Relaxed structures from a DFT study of Sn on C's site in SiC (P63mc)

They can include metastable forms and reference structures, such as a clean host or a free molecule. Learned potentials proposed many of the starting structures, and made any amorphous part.

A periodic cell (C91Si92Sn), relaxed in r2SCAN:
184
Lattice="1.5389 7.9964 10.0772 10.7724 7.9964 0 -9.2335 10.6619 0" pbc="T T T"
Si 6.154 5.34 0.011
Si -4.618 7.997 0
Si -1.545 7.98 0.016
Si 1.542 7.98 0.016
Si -0.003 10.649 0.006
Si -3.081 10.657 0.004
Si 3.073 10.658 0.001
Si -4.619 13.331 0.005
Si -1.542 13.325 0.003
Si 1.545 13.325 0.002
Si 4.627 13.322 0.009
Si 3.084 15.991 0.003
C 1.592 2.694 1.784
C 9.177 10.69 1.781
C 1.538 18.591 1.782
C 0 5.32 1.893
C 3.091 5.334 1.881
C -4.625 7.996 1.886
C -1.546 7.986 1.897
C 1.543 7.986 1.898
C 4.623 7.999 1.885
C 7.702 7.996 1.889
C -6.164 10.665 1.892
C -3.084 10.655 1.89
C -0.005 10.653 1.89
C 3.071 10.657 1.886
C 6.145 10.663 1.875
C -4.609 13.328 1.889
C -1.536 13.319 1.886
C 1.539 13.319 1.887
C 4.617 13.318 1.89
C 7.682 13.329 1.879
C -3.07 15.999 1.894
C 0.002 15.978 1.879
C 3.077 15.983 1.886
Si 10.77 9.77 2.117
Si -1.556 4.443 2.505
Si 1.556 4.444 2.506
Si -3.091 7.109 2.52
Si -0.002 7.1 2.522
Si 3.09 7.11 2.519
Si 6.162 7.111 2.522
Si -4.626 9.772 2.52
Si -1.545 9.766 2.519
Si 1.534 9.767 2.518
Si 4.609 9.775 2.514
Si 7.683 9.78 2.502
Si -6.147 12.448 2.51
Si -3.071 12.433 2.517
Si 0.002 12.431 2.517
Si 3.076 12.432 2.517
Si 6.152 12.434 2.517
Si -4.607 15.106 2.518
Si -1.537 15.093 2.516
Si 1.539 15.093 2.516
Si 4.615 15.093 2.517
Si 0.005 17.75 2.506
Si 3.072 17.754 2.51
C 1.601 4.537 4.409
C -0.003 7.109 4.412
C 3.101 7.142 4.41
C -4.628 9.776 4.411
C -1.545 9.768 4.41
C 1.523 9.769 4.409
C 4.578 9.781 4.406
C 7.585 9.773 4.406
C -6.046 12.447 4.412
C -3.04 12.421 4.409
C 0.01 12.427 4.409
C 3.075 12.43 4.41
C 6.149 12.435 4.412
C 9.169 12.531 4.407
C -4.598 15.109 4.412
C -1.554 15.063 4.409
C 1.539 15.081 4.413
C 4.632 15.067 4.41
C 7.669 15.139 4.412
C -0.05 17.663 4.411
C 3.125 17.668 4.413
C -3.075 17.77 4.414
Sn 1.54 20.431 4.407
Si -0.003 5.334 5.031
Si -1.546 7.996 5.031
Si 1.54 7.996 5.028
Si 4.627 8.013 5.033
Si -3.083 10.651 5.03
Si -0.009 10.654 5.029
Si 3.054 10.658 5.03
Si 6.091 10.662 5.034
Si -4.543 13.328 5.038
Si -1.526 13.304 5.033
Si 1.541 13.311 5.034
Si 4.616 13.31 5.034
Si 7.653 13.384 5.038
Si -0.028 15.923 5.04
Si 3.105 15.926 5.041
Si -6.111 16.048 5.034
Si -3.067 15.992 5.037
Si 6.139 16.004 5.037
Si -1.54 18.652 5.038
Si 4.615 18.658 5.039
Si 8.911 10.845 5.173
Si 1.536 18.285 5.178
Si 3.397 21.509 5.175
C 1.539 7.988 6.913
C -3.088 10.654 6.914
C -0.009 10.656 6.914
C 3.072 10.659 6.915
C 6.147 10.663 6.926
C -4.598 13.33 6.931
C -1.535 13.322 6.917
C 1.539 13.32 6.921
C 4.615 13.325 6.92
C 7.68 13.336 6.933
C 10.768 13.32 6.914
C -6.134 15.997 6.924
C -3.07 15.993 6.927
C -0.001 15.97 6.936
C 3.078 15.972 6.937
C 6.146 15.996 6.926
C 9.226 15.987 6.916
C -4.608 18.662 6.919
C -1.536 18.655 6.927
C 4.611 18.657 6.926
C 1.538 18.589 7.027
C -0.056 21.353 7.022
C 3.135 21.354 7.023
Si -0.006 8.877 7.535
Si 3.081 8.88 7.537
Si -1.555 11.548 7.533
Si 1.532 11.546 7.539
Si 4.616 11.552 7.54
Si -7.689 16.865 7.533
Si 7.657 11.572 7.615
Si -3.065 14.216 7.559
Si -0.001 14.198 7.562
Si 3.079 14.2 7.563
Si 6.146 14.223 7.56
Si 9.229 14.214 7.554
Si 1.538 16.831 7.62
Si -4.605 16.889 7.558
Si -1.533 16.875 7.561
Si 4.609 16.877 7.561
Si 7.69 16.878 7.552
Si -3.076 19.55 7.559
Si -0.009 19.539 7.575
Si 3.083 19.54 7.575
Si 6.154 19.546 7.554
Si 1.539 22.217 7.569
Si 4.659 22.23 7.613
C 3.08 8.88 9.424
C 1.535 11.548 9.426
C -1.569 11.56 9.41
C 4.637 11.562 9.416
C 7.694 16.88 9.447
C 10.768 16.875 9.422
C 6.147 19.544 9.448
C 3.081 24.843 9.411
C -3.076 14.219 9.451
C -0.001 14.203 9.456
C 3.079 14.204 9.457
C 6.156 14.223 9.452
C 9.235 14.212 9.45
C 1.537 16.849 9.495
C -4.614 16.886 9.453
C -1.536 16.877 9.456
C 4.611 16.878 9.456
C -3.076 19.549 9.455
C -0.003 19.54 9.465
C 3.074 19.541 9.463
C -1.553 22.225 9.488
C 1.539 22.204 9.458
C 4.641 22.216 9.486
Si 1.539 7.954 10.003
Si -0.036 10.676 10.003
Si 3.107 10.677 10.007
Si -1.546 13.324 10.069
Si 1.538 13.315 10.076
Si 4.624 13.326 10.071
Si 6.156 15.995 10.075
Si 9.236 15.991 10.069
Si -4.619 18.662 10.074
Si 7.686 18.658 10.064
Si 1.541 23.978 10.068

A periodic cell (C91Si92Sn, charge +2), relaxed in r2SCAN:
184
Lattice="1.5389 7.9964 10.0772 10.7724 7.9964 0 -9.2335 10.6619 0" pbc="T T T"
Si 6.156 5.341 0.009
Si -4.617 7.995 0.003
Si -1.548 7.981 0.018
Si 1.546 7.982 0.016
Si -3.086 10.653 0.013
Si -0.003 10.653 0.018
Si 3.075 10.658 0.005
Si -4.618 13.328 0.004
Si -1.538 13.323 0.013
Si 1.548 13.327 0.01
Si 4.629 13.323 0.015
Si 3.084 15.995 0.006
C 1.599 2.694 1.773
C 9.173 10.682 1.77
C 1.529 18.595 1.775
C 0.004 5.315 1.89
C 3.094 5.333 1.877
C -4.621 7.994 1.891
C -1.543 7.984 1.898
C 1.541 7.985 1.897
C 4.62 7.998 1.882
C 7.695 7.995 1.887
C -6.164 10.666 1.894
C -3.085 10.654 1.895
C -0.005 10.655 1.896
C 3.069 10.658 1.888
C 6.144 10.662 1.876
C -4.605 13.329 1.886
C -1.534 13.321 1.891
C 1.54 13.324 1.893
C 4.618 13.323 1.898
C 7.691 13.32 1.885
C -3.071 15.997 1.891
C -0.001 15.982 1.881
C 3.074 15.996 1.896
Si 10.774 9.776 2.061
Si -1.543 4.425 2.478
Si 1.563 4.444 2.494
Si -3.083 7.1 2.513
Si 0 7.096 2.519
Si 3.087 7.108 2.515
Si 6.152 7.107 2.518
Si -4.623 9.769 2.519
Si -1.544 9.764 2.521
Si 1.533 9.766 2.52
Si 4.605 9.772 2.509
Si 7.677 9.775 2.484
Si -6.138 12.45 2.501
Si -3.069 12.432 2.518
Si 0.003 12.432 2.521
Si 3.076 12.433 2.518
Si 6.151 12.434 2.512
Si -4.606 15.105 2.516
Si -1.54 15.094 2.514
Si 1.536 15.098 2.515
Si 4.614 15.103 2.512
Si -0.006 17.754 2.489
Si 3.063 17.775 2.486
C 1.606 4.518 4.406
C -0.006 7.089 4.41
C 3.091 7.133 4.407
C -4.628 9.765 4.412
C -1.547 9.759 4.41
C 1.521 9.765 4.409
C 4.573 9.774 4.403
C 7.583 9.754 4.4
C -6.039 12.446 4.411
C -3.038 12.42 4.41
C 0.01 12.43 4.411
C 3.075 12.435 4.411
C 6.144 12.437 4.41
C 9.245 12.397 4.399
C -4.598 15.105 4.411
C -1.559 15.072 4.409
C 1.531 15.098 4.414
C 4.612 15.111 4.408
C 7.691 15.095 4.408
C -0.069 17.69 4.406
C -3.094 17.761 4.412
C 3.051 17.801 4.409
Sn 1.57 20.451 4.365
Si 0.023 5.322 5.043
Si -1.539 7.987 5.034
Si 1.536 7.991 5.029
Si 4.612 8.006 5.035
Si -3.079 10.649 5.035
Si -0.01 10.653 5.03
Si 3.048 10.659 5.031
Si 6.062 10.665 5.039
Si -4.532 13.331 5.043
Si -1.524 13.304 5.036
Si 1.54 13.313 5.037
Si 4.601 13.328 5.037
Si 7.655 13.342 5.049
Si -0.04 15.912 5.049
Si -6.103 16.044 5.036
Si -3.076 15.988 5.042
Si 6.149 15.992 5.043
Si 3.072 15.95 5.054
Si -1.584 18.634 5.052
Si 4.631 18.674 5.054
Si 8.829 10.783 5.233
Si 1.449 18.238 5.247
Si 3.431 21.512 5.204
C 1.537 7.985 6.912
C -3.087 10.653 6.916
C -0.009 10.658 6.913
C 3.072 10.661 6.914
C 6.149 10.66 6.923
C -4.597 13.33 6.935
C -1.534 13.325 6.919
C 1.541 13.328 6.921
C 4.618 13.331 6.916
C 7.692 13.321 6.93
C 10.771 13.313 6.917
C -6.134 15.995 6.926
C -3.073 15.991 6.93
C -0.003 15.979 6.938
C 3.074 15.99 6.936
C 6.151 15.992 6.925
C 9.226 15.981 6.915
C -4.613 18.66 6.919
C -1.545 18.652 6.932
C 4.613 18.659 6.931
C 1.527 18.616 7.028
C -0.039 21.329 7.018
C 3.143 21.353 7.034
Si -0.007 8.877 7.528
Si 3.076 8.88 7.533
Si -1.554 11.549 7.532
Si 1.532 11.548 7.534
Si 4.612 11.556 7.538
Si -7.685 16.866 7.535
Si 7.648 11.571 7.625
Si -3.064 14.215 7.565
Si -0.001 14.197 7.565
Si 3.079 14.203 7.561
Si 6.151 14.222 7.559
Si 9.236 14.213 7.556
Si 1.534 16.822 7.635
Si -4.607 16.889 7.563
Si -1.544 16.87 7.57
Si 4.618 16.879 7.566
Si 7.694 16.878 7.553
Si -3.089 19.545 7.565
Si -0.032 19.526 7.607
Si 3.099 19.546 7.592
Si 6.161 19.548 7.562
Si 1.554 22.222 7.583
Si 4.671 22.236 7.626
C 3.079 8.881 9.422
C 1.537 11.55 9.421
C -1.568 11.561 9.409
C 4.643 11.565 9.411
C 6.161 14.22 9.448
C 9.236 14.21 9.449
C 7.694 16.88 9.447
C 10.765 16.873 9.415
C 3.08 24.843 9.414
C -3.074 14.218 9.457
C 0.001 14.206 9.457
C 3.081 14.209 9.453
C -4.614 16.885 9.457
C -1.538 16.876 9.46
C 1.537 16.858 9.496
C 4.613 16.878 9.456
C -3.078 19.548 9.456
C -0.008 19.538 9.478
C 3.073 19.542 9.471
C 6.147 19.546 9.453
C -1.545 22.22 9.486
C 1.539 22.202 9.463
C 4.642 22.219 9.496
Si 1.534 7.956 9.986
Si -0.037 10.674 9.983
Si 3.113 10.681 9.992
Si -1.543 13.324 10.068
Si 1.541 13.318 10.07
Si 4.628 13.328 10.066
Si 6.158 15.994 10.073
Si 9.233 15.991 10.062
Si -4.621 18.661 10.071
Si 7.685 18.659 10.061
Si 1.54 23.979 10.069

A periodic cell (C91Si92Sn, charge +1, atomic moments summing to 0.7 μB), relaxed in r2SCAN:
184
Lattice="1.5389 7.9964 10.0772 10.7724 7.9964 0 -9.2335 10.6619 0" pbc="T T T"
Si 6.154 5.341 0.009
Si -4.619 7.996 0.001
Si -1.547 7.98 0.015
Si 1.543 7.981 0.015
Si -3.084 10.655 0.008
Si -0.004 10.65 0.011
Si 3.073 10.658 0.002
Si -4.619 13.329 0.004
Si -1.541 13.324 0.007
Si 1.546 13.326 0.005
Si 4.627 13.322 0.011
Si 3.083 15.993 0.004
C 1.594 2.695 1.778
C 9.175 10.687 1.777
C 1.533 18.593 1.779
C 0.001 5.319 1.892
C 3.091 5.334 1.878
C -4.624 7.995 1.888
C -1.545 7.985 1.897
C 1.542 7.986 1.896
C 4.621 7.999 1.883
C 7.697 7.995 1.888
C -6.165 10.665 1.893
C -3.085 10.655 1.891
C -0.006 10.654 1.892
C 3.07 10.657 1.886
C 6.145 10.662 1.875
C -4.609 13.329 1.887
C -1.537 13.32 1.888
C 1.539 13.321 1.889
C 4.617 13.32 1.893
C 7.686 13.325 1.881
C -3.072 15.997 1.892
C -0.001 15.979 1.879
C 3.075 15.989 1.89
Si 10.772 9.773 2.089
Si -1.551 4.436 2.491
Si 1.558 4.445 2.5
Si -3.087 7.105 2.516
Si -0.002 7.099 2.52
Si 3.088 7.11 2.517
Si 6.155 7.109 2.519
Si -4.625 9.771 2.519
Si -1.545 9.765 2.519
Si 1.532 9.767 2.518
Si 4.607 9.774 2.51
Si 7.68 9.777 2.492
Si -6.145 12.449 2.505
Si -3.071 12.432 2.517
Si 0.001 12.431 2.519
Si 3.076 12.433 2.517
Si 6.151 12.434 2.514
Si -4.608 15.106 2.517
Si -1.54 15.093 2.515
Si 1.537 15.095 2.515
Si 4.614 15.098 2.514
Si -0.001 17.751 2.497
Si 3.067 17.763 2.498
C 1.602 4.532 4.407
C -0.005 7.102 4.411
C 3.095 7.139 4.408
C -4.629 9.77 4.411
C -1.547 9.764 4.409
C 1.522 9.768 4.408
C 4.578 9.778 4.404
C 7.59 9.764 4.403
C -6.051 12.446 4.411
C -3.044 12.42 4.409
C 0.008 12.429 4.41
C 3.075 12.433 4.41
C 6.147 12.437 4.411
C 9.202 12.471 4.404
C -4.601 15.107 4.411
C -1.558 15.066 4.409
C 1.534 15.089 4.413
C 4.621 15.088 4.409
C 7.679 15.118 4.409
C -0.063 17.671 4.408
C 3.089 17.726 4.412
C -3.085 17.765 4.412
Sn 1.553 20.437 4.383
Si 0.008 5.332 5.037
Si -1.544 7.993 5.032
Si 1.537 7.996 5.029
Si 4.619 8.01 5.034
Si -3.083 10.65 5.032
Si -0.011 10.654 5.029
Si 3.052 10.659 5.03
Si 6.078 10.665 5.036
Si -4.543 13.33 5.04
Si -1.528 13.303 5.034
Si 1.539 13.312 5.035
Si 4.608 13.319 5.034
Si 7.656 13.364 5.042
Si -0.036 15.916 5.043
Si 3.088 15.94 5.045
Si -6.109 16.048 5.035
Si -3.072 15.989 5.039
Si 6.144 15.997 5.039
Si -1.562 18.641 5.044
Si 4.62 18.664 5.046
Si 8.87 10.818 5.203
Si 1.487 18.264 5.21
Si 3.408 21.517 5.188
C 1.537 7.987 6.913
C -3.089 10.654 6.915
C -0.01 10.657 6.913
C 3.072 10.661 6.915
C 6.149 10.662 6.924
C -4.599 13.33 6.932
C -1.536 13.323 6.918
C 1.539 13.324 6.921
C 4.616 13.328 6.917
C 7.686 13.329 6.931
C 10.769 13.317 6.916
C -6.135 15.997 6.924
C -3.072 15.991 6.928
C -0.003 15.974 6.936
C 3.075 15.98 6.935
C 6.148 15.994 6.925
C 9.225 15.984 6.916
C -4.61 18.661 6.919
C -1.541 18.653 6.929
C 4.61 18.658 6.928
C 1.531 18.601 7.025
C -0.046 21.34 7.017
C 3.137 21.354 7.027
Si -0.007 8.877 7.532
Si 3.078 8.881 7.535
Si -1.555 11.549 7.532
Si 1.531 11.548 7.536
Si 4.614 11.554 7.538
Si -7.688 16.866 7.534
Si 7.653 11.572 7.619
Si -3.066 14.215 7.561
Si -0.002 14.198 7.563
Si 3.079 14.202 7.561
Si 6.148 14.223 7.559
Si 9.231 14.214 7.555
Si 1.536 16.827 7.625
Si -4.606 16.889 7.56
Si -1.539 16.872 7.565
Si 4.613 16.878 7.563
Si 7.69 16.878 7.552
Si -3.082 19.547 7.561
Si -0.02 19.531 7.59
Si 3.09 19.543 7.582
Si 6.156 19.547 7.557
Si 1.546 22.221 7.577
Si 4.664 22.233 7.619
C 3.079 8.881 9.423
C 1.535 11.549 9.423
C -1.568 11.561 9.409
C 4.639 11.564 9.413
C 6.158 14.221 9.449
C 9.235 14.212 9.45
C 7.694 16.88 9.447
C 10.766 16.874 9.419
C 6.147 19.545 9.45
C 3.08 24.843 9.412
C -3.076 14.218 9.453
C -0.001 14.204 9.456
C 3.079 14.206 9.454
C -4.614 16.885 9.455
C -1.538 16.876 9.457
C 1.537 16.854 9.494
C 4.612 16.878 9.455
C -3.078 19.548 9.455
C -0.006 19.539 9.47
C 3.073 19.542 9.466
C -1.549 22.222 9.486
C 1.538 22.204 9.46
C 4.641 22.218 9.49
Si 1.536 7.955 9.996
Si -0.037 10.675 9.993
Si 3.109 10.679 9.999
Si -1.546 13.324 10.068
Si 1.539 13.317 10.073
Si 4.625 13.328 10.068
Si 6.156 15.995 10.073
Si 9.234 15.991 10.066
Si -4.621 18.661 10.072
Si 7.685 18.659 10.062
Si 1.54 23.98 10.068

A periodic cell (C91Si92Sn, charge +3, atomic moments summing to 0.7 μB), relaxed in r2SCAN:
184
Lattice="1.5389 7.9964 10.0772 10.7724 7.9964 0 -9.2335 10.6619 0" pbc="T T T"
Si 6.154 5.344 0.011
Si -4.62 7.996 0.001
Si -1.551 7.982 0.018
Si 1.546 7.983 0.017
Si -3.087 10.654 0.012
Si -0.005 10.654 0.021
Si 3.076 10.657 0.008
Si -4.62 13.329 0.003
Si -1.541 13.325 0.016
Si 1.542 13.325 0.015
Si 4.627 13.321 0.013
Si 3.081 15.995 0.003
C 1.601 2.698 1.764
C 9.177 10.687 1.772
C 1.534 18.599 1.776
C 0.001 5.319 1.889
C 3.09 5.333 1.878
C -4.622 7.996 1.888
C -1.544 7.987 1.897
C 1.54 7.987 1.897
C 4.619 7.998 1.884
C 7.696 7.998 1.888
C -6.163 10.666 1.891
C -3.084 10.657 1.894
C -0.005 10.658 1.897
C 3.071 10.659 1.89
C 6.146 10.663 1.877
C -4.609 13.329 1.887
C -1.536 13.325 1.894
C 1.539 13.326 1.894
C 4.616 13.324 1.895
C 7.687 13.324 1.882
C -3.073 15.999 1.893
C 0 15.988 1.884
C 3.074 15.994 1.892
Si 10.782 9.783 2.038
Si -1.548 4.434 2.475
Si 1.556 4.444 2.478
Si -3.084 7.105 2.511
Si -0.002 7.101 2.517
Si 3.084 7.109 2.511
Si 6.153 7.111 2.517
Si -4.621 9.77 2.516
Si -1.544 9.766 2.52
Si 1.534 9.768 2.52
Si 4.608 9.772 2.508
Si 7.682 9.779 2.479
Si -6.144 12.448 2.485
Si -3.071 12.434 2.514
Si 0.001 12.434 2.522
Si 3.076 12.434 2.519
Si 6.15 12.436 2.51
Si -4.609 15.107 2.511
Si -1.541 15.1 2.512
Si 1.536 15.099 2.514
Si 4.616 15.103 2.51
Si -0.001 17.761 2.482
Si 3.068 17.771 2.482
C 1.569 4.48 4.4
C -0.005 7.095 4.41
C 3.081 7.122 4.405
C -4.623 9.769 4.41
C -1.545 9.764 4.409
C 1.526 9.767 4.409
C 4.584 9.769 4.403
C 7.623 9.762 4.4
C -6.086 12.436 4.405
C -3.053 12.425 4.407
C 0.004 12.433 4.412
C 3.075 12.436 4.411
C 6.145 12.438 4.409
C 9.235 12.424 4.398
C -4.606 15.103 4.409
C -1.555 15.088 4.408
C 1.533 15.099 4.413
C 4.618 15.107 4.407
C 7.691 15.105 4.406
C -0.039 17.731 4.406
C -3.087 17.766 4.412
C 3.07 17.783 4.406
Sn 1.548 20.442 4.35
Si 0.005 5.338 5.049
Si -1.54 7.994 5.035
Si 1.532 7.996 5.031
Si 4.614 8 5.036
Si -3.077 10.65 5.036
Si -0.008 10.655 5.031
Si 3.053 10.66 5.032
Si 6.071 10.671 5.042
Si -4.538 13.337 5.047
Si -1.526 13.312 5.037
Si 1.538 13.311 5.038
Si 4.6 13.326 5.037
Si -6.105 16.038 5.04
Si -3.075 15.993 5.043
Si 6.151 15.995 5.044
Si 7.644 13.358 5.051
Si -0.027 15.92 5.052
Si 3.08 15.933 5.056
Si -1.576 18.642 5.057
Si 4.637 18.656 5.059
Si -7.311 13.532 5.23
Si 8.828 10.836 5.252
Si 1.498 18.21 5.268
C 1.536 7.987 6.913
C -3.087 10.656 6.916
C -0.009 10.66 6.913
C 3.074 10.662 6.913
C 6.152 10.66 6.923
C -4.607 13.328 6.932
C -1.539 13.328 6.918
C 1.539 13.33 6.921
C 4.618 13.332 6.916
C 7.689 13.324 6.931
C 10.767 13.317 6.92
C -6.144 15.991 6.923
C -3.078 15.991 6.928
C -0.003 15.984 6.937
C 3.074 15.989 6.937
C 6.151 15.994 6.925
C 9.225 15.985 6.916
C -4.615 18.658 6.918
C -1.544 18.654 6.933
C 4.613 18.657 6.932
C 1.531 18.616 7.034
C -0.04 21.335 7.026
C 3.117 21.341 7.019
Si -0.009 8.88 7.529
Si 3.076 8.882 7.532
Si -1.554 11.551 7.532
Si 1.531 11.55 7.532
Si 4.612 11.557 7.536
Si -7.691 16.872 7.537
Si 7.641 11.577 7.632
Si -3.067 14.216 7.565
Si -0.004 14.198 7.564
Si 3.079 14.201 7.563
Si 6.148 14.225 7.561
Si 9.231 14.22 7.56
Si 1.535 16.815 7.642
Si -4.609 16.889 7.562
Si -1.547 16.872 7.571
Si 4.62 16.876 7.569
Si 7.693 16.88 7.555
Si -3.09 19.545 7.565
Si -0.034 19.528 7.609
Si 3.101 19.534 7.602
Si 6.161 19.544 7.564
Si 1.54 22.232 7.592
Si 4.67 22.237 7.627
C 3.08 8.882 9.419
C -1.569 11.564 9.41
C 1.537 11.553 9.419
C 4.644 11.567 9.409
C 6.16 14.222 9.45
C 7.694 16.882 9.448
C 10.765 16.876 9.417
C 3.078 24.845 9.415
C -3.08 14.219 9.454
C -0.002 14.208 9.455
C 3.08 14.21 9.453
C 9.235 14.213 9.451
C -4.618 16.884 9.454
C -1.54 16.878 9.458
C 1.536 16.859 9.499
C 4.612 16.879 9.457
C -3.079 19.549 9.455
C -0.008 19.541 9.478
C 3.073 19.543 9.474
C 6.146 19.546 9.453
C -1.547 22.222 9.491
C 1.538 22.205 9.467
C 4.633 22.215 9.49
Si 1.535 7.959 9.981
Si -0.037 10.678 9.978
Si 3.113 10.683 9.979
Si -1.546 13.327 10.065
Si 1.539 13.321 10.066
Si 4.626 13.33 10.064
Si 6.157 15.996 10.073
Si 9.232 15.994 10.062
Si -4.621 18.66 10.067
Si 7.686 18.66 10.061
Si 1.538 23.984 10.071

A periodic cell (C47Si48Sn, charge +4, net moment 2 μB), relaxed in HSE06:
96
Lattice="0 0 10.0772 9.2335 5.3309 0 0 10.6619 0" pbc="T T T"
Si 0.004 5.335 -0.001
Si 3.093 5.348 0.005
Si 6.153 5.328 0.001
Si 1.55 7.98 0.005
Si 4.6 7.997 0.003
Si 6.149 10.677 0.003
Si 4.64 13.33 0.005
Si 7.688 13.31 0.004
C 1.587 2.693 1.819
C 7.652 8.018 1.817
C 9.231 15.945 1.821
C 0.003 5.327 1.895
C 3.09 5.339 1.888
C 6.16 5.332 1.897
C 1.539 7.991 1.89
C 4.612 8.003 1.886
C 3.076 10.665 1.895
C 6.151 10.661 1.888
C 4.63 13.332 1.888
C 7.697 13.317 1.887
Si 0.004 1.78 1.965
Si 4.619 4.443 2.511
Si 1.555 4.464 2.489
Si 0 7.105 2.51
Si 3.079 7.113 2.499
Si 6.135 7.108 2.485
Si 1.544 9.762 2.481
Si 4.614 9.774 2.509
Si 7.689 9.783 2.479
Si 3.102 12.441 2.488
Si 6.159 12.434 2.499
Si 7.683 15.082 2.489
Sn 0.026 1.78 4.356
C 4.62 4.444 4.411
C 1.574 4.504 4.401
C 3.072 7.13 4.393
C 6.106 7.097 4.402
C 1.537 9.787 4.4
C 4.606 9.774 4.41
C 7.71 9.762 4.398
C 3.132 12.438 4.401
C 6.163 12.415 4.393
C 9.229 12.43 4.411
C 7.652 15.047 4.403
Si 3.122 5.384 5.045
Si 4.542 8.021 5.048
Si 7.674 13.248 5.047
Si 4.677 13.339 5.045
Si 0.015 5.34 5.06
Si 6.136 5.314 5.061
Si 1.538 7.941 5.051
Si 3.086 10.669 5.06
Si 6.101 10.691 5.052
Si 1.948 2.913 5.224
Si 9.19 15.495 5.247
Si 7.231 8.226 5.253
C 0.004 5.335 6.927
C 3.09 5.341 6.923
C 6.151 5.326 6.928
C 1.541 7.991 6.924
C 4.61 8.001 6.924
C 3.083 10.661 6.927
C 6.153 10.663 6.924
C 4.631 13.33 6.922
C 7.695 13.315 6.924
C 1.576 2.686 6.999
C 7.68 8.002 6.99
C 9.232 15.965 6.998
Si 0.011 3.587 7.572
Si 3.146 3.592 7.607
Si 1.55 6.213 7.571
Si 4.621 6.227 7.572
Si 7.664 6.196 7.578
Si 0.001 8.809 7.612
Si 3.071 8.886 7.572
Si 6.093 8.922 7.61
Si 1.571 11.539 7.571
Si 7.694 11.542 7.572
Si 4.617 11.56 7.571
Si 6.166 14.211 7.572
C 0.004 3.556 9.447
C 7.694 6.218 9.448
C 1.543 11.551 9.447
C 3.123 3.579 9.461
C 1.546 6.212 9.456
C 4.627 6.229 9.456
C 0.003 8.842 9.462
C 3.071 8.887 9.455
C 6.123 8.905 9.459
C 7.695 11.54 9.455
C 4.615 11.558 9.455
C 6.17 14.217 9.456
Si 1.583 2.69 9.994
Si 7.66 8.016 9.993
Si 0.001 10.619 9.994
Si 3.084 10.661 10.076

A periodic cell (C47Si48Sn, charge +3, net moment 1 μB), relaxed in HSE06:
96
Lattice="0 0 10.0772 9.2335 5.3309 0 0 10.6619 0" pbc="T T T"
Si 3.1 5.345 -0.001
Si 6.162 5.33 0
Si 1.55 7.979 0.005
Si 4.605 8.001 0.003
Si 6.15 10.673 0.004
Si 4.643 13.333 -0.001
Si 7.696 13.308 0.004
C 1.616 2.707 1.767
C 7.651 8.023 1.784
C 0.003 10.605 1.787
C 0.008 5.322 1.893
C 3.098 5.342 1.885
C 6.169 5.334 1.895
C 1.543 7.991 1.892
C 4.616 8.004 1.887
C 3.077 10.667 1.892
C 6.156 10.661 1.891
C 4.638 13.333 1.885
C 7.703 13.316 1.888
Si 0.028 1.791 2.021
Si 3.098 1.79 2.476
Si 4.628 4.446 2.507
Si 1.564 4.45 2.478
Si 0.005 7.099 2.508
Si 3.083 7.114 2.5
Si 6.153 7.115 2.482
Si 1.535 9.771 2.478
Si 4.614 9.776 2.507
Si 7.694 9.765 2.476
Si 6.165 12.433 2.5
Si 7.702 15.091 2.486
Sn 0.022 1.776 4.332
C 4.625 4.444 4.405
C 1.577 4.496 4.396
C 3.071 7.132 4.394
C 6.106 7.098 4.402
C 7.715 9.744 4.4
C 1.527 9.796 4.401
C 4.604 9.774 4.407
C 3.134 12.441 4.395
C 6.168 12.41 4.394
C 9.23 12.424 4.408
C 7.657 15.046 4.404
Si 3.123 5.38 5.04
Si 4.552 8.018 5.046
Si 4.678 13.337 5.04
Si 7.68 13.254 5.046
Si 0.016 5.329 5.054
Si 6.141 5.316 5.054
Si 1.532 7.949 5.05
Si 3.082 10.671 5.053
Si 6.109 10.677 5.051
Si 1.934 2.899 5.225
Si 7.277 8.185 5.269
Si 9.181 15.544 5.267
C 0.006 5.33 6.923
C 3.093 5.342 6.917
C 6.156 5.326 6.924
C 1.542 7.987 6.924
C 4.609 8.001 6.923
C 3.083 10.661 6.922
C 6.153 10.662 6.923
C 4.637 13.328 6.917
C 7.697 13.309 6.924
C 1.585 2.688 7.003
C 7.66 8.01 7.023
C 9.231 15.942 7.029
Si 0.01 3.58 7.573
Si 3.152 3.592 7.599
Si 1.552 6.21 7.567
Si 4.626 6.228 7.569
Si 7.67 6.197 7.586
Si 0.003 8.806 7.619
Si 3.071 8.885 7.569
Si 6.094 8.919 7.616
Si 1.567 11.538 7.572
Si 7.696 11.537 7.569
Si 4.618 11.559 7.567
Si 6.172 14.211 7.569
C 0.009 3.557 9.44
C 3.136 3.583 9.444
C 7.695 6.216 9.448
C 1.549 11.55 9.44
C 1.552 6.21 9.454
C 4.633 6.231 9.454
C 0.007 8.832 9.46
C 3.072 8.887 9.455
C 6.119 8.909 9.457
C 7.697 11.538 9.455
C 4.619 11.559 9.454
C 6.177 14.217 9.454
Si 1.595 2.694 9.989
Si 7.662 8.017 9.997
Si 0.005 10.617 9.999
Si 0.007 5.329 10.073
Si 3.082 10.663 10.073
